Relaxed structures: amorphous Hf60Y34Nb6 oxide

A learned potential made each cell by melting and quenching, and DFT then relaxed it at 0 K.

A cell of the glass, with its volume free (Hf21Nb2O65Y12), relaxed in r2SCAN+rVV10:
100
Lattice="10.9373 0 0 0 10.9373 0 0 0 10.9373" pbc="T T T"
O 3.491 4.261 0.172
O 10.934 7.955 0.338
Hf 6.863 9.812 0.405
O 8.232 8.056 0.614
O 6.339 4.01 0.829
Hf 7.589 5.838 0.758
O 10.932 10.54 0.814
Nb 7.467 2.481 0.892
O 6.272 0.938 0.959
O 2.886 1.633 1.03
O 8.904 4.058 0.968
O 0.754 4.166 1.091
O 2.415 9.243 1.365
Hf 9.898 9.049 1.755
Hf 1.721 0.228 1.872
O 8.384 10.392 1.896
O 6.046 9.105 2.131
Y 2.46 4.872 2.173
O 3.511 6.768 2.361
Y 4.771 1.672 2.583
O 8.244 2.124 2.559
O 7.312 6.277 2.683
Y 10.204 3.253 2.753
O 1.016 6.461 2.934
O 0.654 1.409 3.064
O 0.61 9.521 3.085
Y 5.376 7.285 3.234
Hf 2.139 8.074 3.155
O 3.128 0.452 3.389
O 3.475 3.315 3.408
O 9.167 8.603 3.586
Hf 7.301 9.867 3.638
O 6.014 3.166 3.812
O 9.727 5.197 3.784
O 1.036 3.866 3.927
O 5.842 0.302 4.127
Hf 8.546 6.757 4.277
O 3.753 8.476 4.472
Hf 2.036 2.165 4.559
O 6.887 8.175 4.704
Y 10.515 10.701 4.709
Hf 0.541 5.649 4.808
O 9.905 1.984 4.966
Y 7.452 2.052 5.104
Hf 4.742 3.972 5.082
O 1.475 7.537 5.137
O 8.264 10.817 5.147
O 4.98 6.072 5.184
Y 3.978 10.547 5.329
O 1.656 0.283 5.468
O 3.853 2.085 5.629
O 2.699 5.013 5.57
O 7.758 5.842 5.801
O 10.067 6.898 5.809
Hf 3.268 7.007 6.099
O 1.428 2.649 6.51
O 5.946 3.347 6.54
O 8.486 3.52 6.486
O 10.337 9.589 6.52
O 10.922 4.672 6.621
Hf 10.325 2.704 6.757
Y 6.394 7.093 6.881
Hf 0.492 8.026 7.123
O 2.432 8.991 7.121
O 5.898 9.327 7.083
Hf 9.09 5.59 7.345
Y 7.974 10.11 7.308
O 7.175 1.248 7.437
O 1.858 6.416 7.444
O 3.896 0.054 7.588
Hf 2.051 4.416 7.6
Y 1.627 0.31 7.68
O 4.439 7.263 7.716
Y 4.631 2.074 7.808
O 10.417 1.057 7.89
O 8.199 7.787 7.968
O 3.969 4.484 8.2
Hf 7.522 3.109 8.295
O 7.202 5.142 8.343
O 10.453 6.724 8.408
Hf 4.306 9.163 8.441
O 9.519 3.78 8.642
O 2.603 2.247 8.74
O 0.089 9.153 9.01
O 5.821 2.944 9.445
O 1.204 4.466 9.414
Hf 9.366 7.947 9.669
O 2.879 8.183 9.729
O 8.398 9.924 9.758
Hf 5.036 4.728 9.938
Y 10.028 0.545 9.96
O 5.452 9.601 10.008
O 1.826 10.818 9.958
O 8.271 1.996 10.189
Hf 10.386 4.372 10.424
O 9.124 6.004 10.372
Hf 2.065 2.825 10.544
Nb 1.529 9.053 10.52
O 0.102 2.319 10.594
O 5.975 6.328 10.697

A cell of the glass, with its volume free (Hf21Nb2O65Y12), relaxed in r2SCAN+rVV10:
100
Lattice="10.9722 0 0 0 10.9722 0 0 0 10.9722" pbc="T T T"
O 8.372 8.409 0.248
O 0.851 2.723 0.327
O 2.587 10.677 0.313
Y 7.743 2.067 0.517
O 4.498 6.803 0.505
O 5.451 9.23 0.463
O 1.366 5.464 0.606
O 3.605 4.145 0.799
Y 5.598 4.819 1.021
O 10.594 10.671 1.061
O 5.873 0.747 1.301
O 9.944 5.383 1.34
Hf 8.406 6.776 1.382
Hf 1.515 9.611 1.59
Hf 2.151 3.261 1.842
Y 7.295 9.812 1.84
O 7.202 3.778 2.037
O 2.094 7.739 2.155
Hf 0.579 6.425 2.344
O 8.832 1.772 2.416
O 6.912 7.501 2.354
Y 4.548 8.072 2.368
O 9.816 7.619 2.636
O 3.513 2.051 2.673
O 3.287 10.016 2.806
O 4.862 5.86 2.898
Hf 10.413 0.604 3.047
O 0.934 1.925 2.99
Hf 4.804 0.469 3.205
O 1.531 4.751 3.166
O 5.799 9.701 3.295
O 0.616 9.952 3.363
O 8.8 10.167 3.576
Nb 7.869 3.07 3.657
O 6.678 1.293 3.931
O 9.326 4.049 4.131
O 0.524 6.96 4.379
O 6.336 4.179 4.528
Nb 4.844 5.382 4.645
Hf 9.489 8.365 4.622
Y 2.349 1.93 4.76
O 3.688 3.955 4.93
O 3.238 6.733 4.855
Y 1.905 8.984 4.94
O 4.297 0.97 5.05
O 10.024 1.108 5.015
Hf 1.645 5.421 5.15
Hf 7.96 0.281 5.322
O 7.884 2.457 5.627
O 7.727 9.19 5.61
O 1.175 3.433 5.772
O 10.664 9.306 5.782
O 1.929 0.106 5.872
Y 5.64 2.511 5.988
O 5.585 6.52 6.038
O 3.9 8.995 5.985
O 8.832 7.01 6.07
Y 9.815 3.273 6.15
O 0.082 5.379 6.565
O 6.337 0.398 6.679
Y 0.021 0.171 6.923
Hf 7.003 7.795 6.894
O 2.741 5.395 6.963
Hf 3.669 7.297 7.049
O 1.701 8.025 7.005
Y 4.029 10.864 7.087
O 8.836 0.519 7.239
O 3.824 2.234 7.453
Hf 1.378 4.11 7.795
O 8.876 4.409 7.771
Hf 9.729 6.318 7.777
O 6.199 3.455 7.878
O 0.538 2.256 8.071
O 5.269 8.025 8.075
O 7.632 6.486 8.405
O 7.579 9.062 8.473
Hf 7.357 10.954 8.486
O 2.537 10.302 8.634
O 10.315 7.97 8.831
Hf 1.375 8.655 8.881
O 5.428 0.09 9.115
Hf 4.508 3.192 9.111
Hf 7.366 4.507 9.128
O 0.127 5.189 9.086
O 0.041 10.51 9.071
O 2.836 7.287 9.168
O 2.634 4.079 9.329
O 4.992 5.237 9.533
Y 1.595 1.137 9.792
Y 6.117 7.611 10.017
O 3.666 1.771 10.278
O 8.893 3.548 10.303
O 8.278 0.142 10.368
O 6.207 3.142 10.421
Hf 9.877 9.575 10.424
Hf 3.09 5.774 10.478
Hf 10.698 4.301 10.803
Hf 4.556 0.039 10.878
O 7.313 5.819 10.907
O 0.677 8.575 10.945

A cell of the glass, with its volume free (Hf21Nb2O65Y12), relaxed in r2SCAN+rVV10:
100
Lattice="10.808 0 0 0 10.808 0 0 0 10.808" pbc="T T T"
O 0.41 3.106 0.018
O 3.688 5.29 0.04
O 8.727 7.954 0.006
O 3.76 7.845 0.099
O 9.347 5.009 0.309
O 1.068 6.336 0.305
Hf 1.72 1.681 0.389
Y 10.168 9.897 0.503
Hf 4.486 9.724 0.559
Hf 5.371 6.555 0.661
O 6.207 8.548 0.672
O 8.328 2.018 1.175
O 5.916 0.343 1.289
Y 7.44 4.08 1.508
Y 0.421 4.573 1.709
Y 2.029 7.778 1.771
Hf 8.914 7.014 1.856
O 0.947 0.633 1.991
O 2.171 2.947 2.047
O 7.021 6.186 1.95
O 10.56 8.225 2.022
O 5.449 3.184 2.137
O 9.005 10.474 2.327
O 3.851 9.479 2.385
O 4.521 6.57 2.479
Y 6.876 9.807 2.779
Y 3.693 4.487 2.939
O 1.831 5.772 2.909
O 9.631 5.534 2.955
Hf 9.01 1.568 3.126
O 10.563 2.963 3.348
O 8.18 8.079 3.34
O 7.808 3.21 3.555
Hf 1.476 1.79 3.663
O 1.673 8.563 3.812
Hf 5.871 2.355 3.912
Y 10.265 9.307 3.906
O 7.359 0.757 4.085
Y 6.326 6.713 4.176
O 3.579 2.56 4.332
O 5.436 4.671 4.334
Hf 3.529 9.349 4.382
O 10.33 0.702 4.533
O 5.784 8.858 4.5
O 5.029 0.53 4.649
O 2.357 0.172 4.65
Y 9.264 4.519 4.907
Y 1.549 6.537 4.934
O 2.96 4.934 5.52
O 3.404 7.619 5.485
O 7.886 5.99 5.73
O 8.452 9.42 5.708
O 1.333 2.203 5.789
O 0.26 5.052 5.838
O 10.703 7.983 5.812
O 6.018 2.842 5.859
Hf 3.557 1.234 5.965
Hf 6.41 10.318 6.032
Hf 4.747 4.49 6.244
O 8.794 2.807 6.328
O 4.145 9.838 6.333
Hf 10.356 1.515 6.506
O 5.503 6.426 6.466
Nb 9.696 8.902 7.006
O 7.847 0.529 7.163
Y 1.662 4.068 7.172
Hf 4.374 8.007 7.179
O 5.345 0.917 7.305
O 10.783 10.508 7.262
O 3.751 2.897 7.383
Hf 7.116 2.328 7.481
O 6.221 8.927 7.525
Hf 7.268 6.093 7.634
O 2.72 0.495 7.876
O 6.18 4.341 7.928
O 0.089 2.718 8.056
O 8.451 7.81 8.133
O 3.654 5.419 8.237
O 8.868 5.115 8.439
O 2.814 8.214 8.444
O 0.955 5.493 8.72
O 10.799 8.535 8.694
Nb 4.2 1.065 8.948
Hf 1.495 9.869 8.99
O 8.253 2.392 9.299
O 6.093 6.999 9.268
O 5.789 2.227 9.436
Hf 9.785 3.58 9.466
Hf 4.699 4.104 9.492
Hf 7.081 8.772 9.519
Hf 2.493 6.478 9.649
Y 10.061 6.654 9.572
O 5.53 10.431 9.62
O 0.506 0.528 9.999
O 3.333 2.553 9.996
O 8.229 10.406 10.108
O 3.126 0.109 10.382
Hf 7.13 1.119 10.639
O 6.136 4.752 10.708
O 1.375 9.009 10.793

A cell of the glass, with its volume free (Hf21Nb2O65Y12), relaxed in r2SCAN+rVV10:
100
Lattice="10.6941 0 0 0 10.6941 0 0 0 10.6941" pbc="T T T"
O 5.759 1.23 0.12
O 4.837 3.67 0.122
O 7.28 8.771 0.105
O 4.909 6.47 0.27
O 8.279 0.291 0.618
O 0.856 6.165 0.605
O 4.687 9.302 0.554
Y 3.045 5.114 0.662
Hf 8.704 7.365 0.91
O 7.156 3.949 1.007
O 1.495 8.919 1.003
Nb 6.59 10.35 1.017
O 1.633 3.176 1.077
Hf 2.999 10.233 1.338
Y 10.299 10.265 1.338
O 6.993 6.508 1.406
Hf 10.571 4.223 1.511
Hf 5.531 2.708 1.79
O 9.353 2.762 1.949
O 9.378 5.769 2.062
O 4.007 1.227 2.185
Y 5.148 7.569 2.258
O 9.543 8.403 2.416
O 6.65 1.105 2.505
O 3.86 3.876 2.473
O 1.469 0.547 2.593
Y 0.676 7.098 2.721
O 6.51 9.321 2.682
Hf 2.391 2.446 2.845
O 2.98 6.841 2.764
Hf 7.451 5.116 2.86
O 3.705 9.384 3.121
O 1.076 4.579 3.156
O 9.482 0.144 3.347
O 6.385 3.424 3.509
O 5.693 5.888 3.487
Y 5.041 0.213 4.001
Y 8.256 2.02 4.099
O 1.239 8.821 4.13
O 8.773 4.283 4.222
O 7.925 6.944 4.256
Y 8.2 9.142 4.287
O 3.814 2.228 4.448
Hf 0.478 0.135 4.457
Y 4.566 4.452 4.505
O 1.304 2.402 4.596
Hf 3.038 7.841 4.578
O 0.01 6.469 5.003
O 6.976 0.229 5.09
O 4.962 8.07 5.057
Hf 0.883 4.533 5.213
O 2.706 5.797 5.328
O 9.821 1.312 5.583
Hf 8.708 5.736 5.603
O 9.958 9.466 5.707
O 4.401 0.321 6.157
Hf 2.808 2.083 6.195
O 7.25 2.625 6.166
O 1.604 0.328 6.258
O 6.734 5.397 6.333
O 2.297 8.472 6.438
O 10.022 4.451 6.527
Hf 0.327 7.927 6.541
O 4.482 3.574 6.604
O 1.898 3.757 6.747
Hf 5.96 7.297 6.683
O 7.137 8.904 6.681
Hf 6.414 0.174 7.051
O 9.11 7.013 7.203
Hf 10.118 0.423 7.314
Nb 6.338 3.589 7.417
Hf 3.133 10.015 7.504
O 4.208 7.211 7.559
Y 3.108 5.299 7.83
O 8.242 0.161 8.101
O 0.842 6.576 8.144
O 0.129 9.255 8.126
O 2.949 1.341 8.16
O 5.77 1.855 8.226
O 0.117 2.021 8.159
O 5.081 9.73 8.269
O 5.283 4.845 8.634
Y 9.853 5.103 8.58
Y 8.326 8.545 8.701
O 6.408 7.274 8.773
O 7.681 3.854 8.88
O 2.72 9.123 9.27
O 2.734 3.7 9.425
Hf 4.543 7.942 9.513
Hf 4.278 2.146 9.602
O 2.882 6.658 9.717
Hf 1.244 2.241 9.785
Hf 1.185 7.848 9.844
O 8.464 6.182 9.926
O 10.349 3.728 10.201
Hf 6.526 5.345 10.202
O 9.929 8.442 10.363
Y 8.606 2.292 10.535
O 2.841 1.053 10.608
O 10.584 1.075 10.587

A cell of the glass, with its volume free (Hf21Nb2O65Y12), relaxed in r2SCAN+rVV10:
100
Lattice="10.7831 0 0 0 10.7831 0 0 0 10.7831" pbc="T T T"
O 4.868 3.657 0.033
Y 8.616 2.284 0.179
O 5.838 6.261 0.277
Hf 7.66 5.394 0.463
O 9.754 4.641 0.699
Hf 3.945 5.427 0.67
Nb 4.966 2.053 0.96
Y 9.402 8.54 1.013
O 9.041 0.136 1.074
O 2.122 4.617 1.077
O 6.719 9.016 1.11
O 6.749 1.681 1.18
O 0.708 7.102 1.182
O 1.329 1.472 1.538
O 3.374 7.236 1.539
O 2.675 9.586 1.734
Hf 4.65 8.904 1.83
O 7.223 4.24 2.113
O 8.597 6.445 2.07
O 0.219 9.455 2.081
O 4.972 0.06 2.194
O 9.617 2.52 2.257
Hf 10.516 0.613 2.485
O 4.175 2.564 2.6
O 4.609 5.083 2.573
Y 7.282 10.78 2.566
Hf 9.396 4.428 2.754
Hf 1.626 8.065 2.768
O 5.619 7.573 3.036
Y 2.925 0.647 3.053
O 8.555 8.917 3.067
Y 2.381 4.058 3.234
Hf 7.521 7.284 3.615
Hf 5.963 3.799 3.841
O 0.257 4.745 3.801
O 2.283 6.219 3.903
O 6.548 1.608 4.04
O 3.414 8.52 3.973
O 0.976 0.185 4.08
O 9.07 0.524 4.098
Hf 4.315 6.468 4.171
O 8.241 3.8 4.399
O 0.57 8.052 4.497
O 6.505 5.666 4.668
O 2.235 2.413 4.784
O 4.138 4.429 4.796
O 9.101 6.593 4.828
O 4.05 0.164 4.89
O 7.09 8.612 5.126
Y 9.483 9.127 5.211
Hf 8.337 1.99 5.331
Hf 0.633 6.172 5.348
Hf 5.564 1 5.851
Hf 1.02 1.148 5.877
O 6.109 3.054 5.888
Hf 3.55 9.205 5.901
Hf 8.247 5.145 6.035
O 10.158 2.245 6.095
O 4.588 7.308 6.054
O 10.238 4.889 6.414
O 7.459 0.598 6.5
Y 3.267 3.451 6.603
O 2.191 5.541 6.609
O 2.135 10.417 6.675
O 10.421 10.493 6.833
O 10.739 7.6 6.945
O 5.183 9.865 6.895
Hf 6.575 8.219 7.03
O 8.288 3.436 7.23
O 8.527 8.71 7.238
O 4.602 1.708 7.503
O 1.491 2.368 7.517
O 7.742 6.426 7.473
O 2.691 8.261 7.688
Hf 10.418 3.441 7.928
O 4.531 4.611 7.946
Hf 3.644 6.398 7.871
Hf 0.905 9.292 7.924
Y 6.287 3.274 8.318
Y 8.6 10.781 8.368
O 5.378 7.303 8.484
Nb 9.515 7.279 8.47
O 6.813 9.438 8.835
O 9.913 5.401 8.907
Y 5.044 0.06 8.991
O 9.917 1.798 9.203
O 6.833 1.311 9.281
O 9.828 9.123 9.296
O 0.573 7.313 9.413
O 0.989 3.744 9.532
O 1.604 10.268 9.523
O 2.935 6.256 9.811
O 7.571 3.945 9.96
Y 1.546 1.644 10.084
O 8.236 7.182 10.18
Hf 6.292 8.037 10.164
O 3.809 1.173 10.524
Hf 0.642 5.465 10.521
Y 2.293 8.383 10.545
O 4.489 9.023 10.499

A cell of the glass, with its volume free (Hf21Nb2O65Y12), relaxed in r2SCAN+rVV10:
100
Lattice="10.9618 0 0 0 10.9618 0 0 0 10.9618" pbc="T T T"
O 3.098 7.763 0.515
O 0.96 8.896 0.717
O 6.524 10.191 0.828
O 1.905 3.648 0.917
Y 5.087 8.406 0.912
Hf 3.843 2.875 0.976
Hf 8.261 9.209 0.981
O 5.303 1.533 1.178
Hf 10.876 10.543 1.224
O 4.582 4.696 1.419
Y 10.679 4.916 1.356
Nb 7.374 1.423 1.481
O 9.407 7.613 1.526
O 3.481 10.132 1.528
O 0.807 1.293 1.644
O 8.905 0.201 1.66
O 6.677 6.802 1.691
O 7.87 2.996 2.218
Y 2.117 8.312 2.593
O 8.949 5.38 2.67
O 3.26 2.065 2.848
O 1.243 6.179 2.905
Hf 4.373 0.214 3.013
O 10.501 3.314 2.995
Hf 5.377 5.627 2.995
O 4.278 7.327 2.962
O 0.362 9.703 2.981
O 8.232 9.151 3.19
O 6.359 1.008 3.271
Hf 1.214 2.252 3.408
Hf 8.569 7.161 3.504
O 5.591 9.586 3.476
Hf 8.725 3.814 3.9
O 3.153 9.804 4.086
O 6.527 4.302 4.266
O 3.964 4.897 4.29
O 6.574 6.997 4.276
Hf 7.268 10.553 4.355
Hf 2.06 5.613 4.585
O 9.061 0.479 4.672
O 1.096 0.85 4.773
O 1.517 3.671 4.771
Hf 4.76 8.285 4.878
Y 10.472 9.818 4.902
O 2.818 7.409 5.124
O 9.753 7.735 5.065
O 4.303 0.891 5.249
O 8.685 5.477 5.201
Y 4.771 3.106 5.406
O 9.512 2.931 5.593
Hf 2.534 10.816 5.805
O 6.58 9.347 5.881
O 6.95 1.016 5.985
Hf 6.701 5.794 5.963
O 0.853 5.829 6.301
O 1.139 9.453 6.368
O 5.102 6.938 6.482
Nb 8.951 1.388 6.612
O 4.015 9.471 6.592
Hf 9.869 6.38 6.747
O 3.127 3.352 6.854
Y 0.641 3.48 6.866
Hf 5.555 10.88 6.944
O 5.813 4.309 6.978
O 9.248 10.351 7.063
O 7.83 6.664 7.35
Y 2.683 7.692 7.338
O 10.698 1.45 7.406
O 2.343 0.576 7.709
O 9.884 4.649 7.916
O 8.207 2.32 8.045
Y 7.945 8.766 7.994
O 10.08 7.868 8.111
O 5.015 1.444 8.153
Y 0.239 10.357 8.235
Hf 3.208 2.253 8.486
O 6.604 10.323 8.509
O 3.277 6.034 8.602
Hf 5.09 5.14 8.709
O 1.384 3.069 8.949
O 1.625 8.717 9.038
Hf 8.807 3.724 9.376
O 6.974 4.588 9.578
O 4.158 3.775 9.844
O 4.405 9.601 9.984
Y 5.583 0.474 10.093
O 5.395 6.544 10.176
O 7.773 8.016 10.231
O 0.904 0.181 10.301
Y 10.542 7.588 10.313
O 3.149 1.498 10.513
O 9.181 5.489 10.596
Hf 2.534 9.666 10.561
O 9.667 9.743 10.607
O 7.418 1.825 10.659
Hf 0.984 2.214 10.704
O 10.137 3.017 10.753
Y 2.898 5.737 10.772
O 0.851 6.014 10.845
Hf 7.312 6.193 10.844
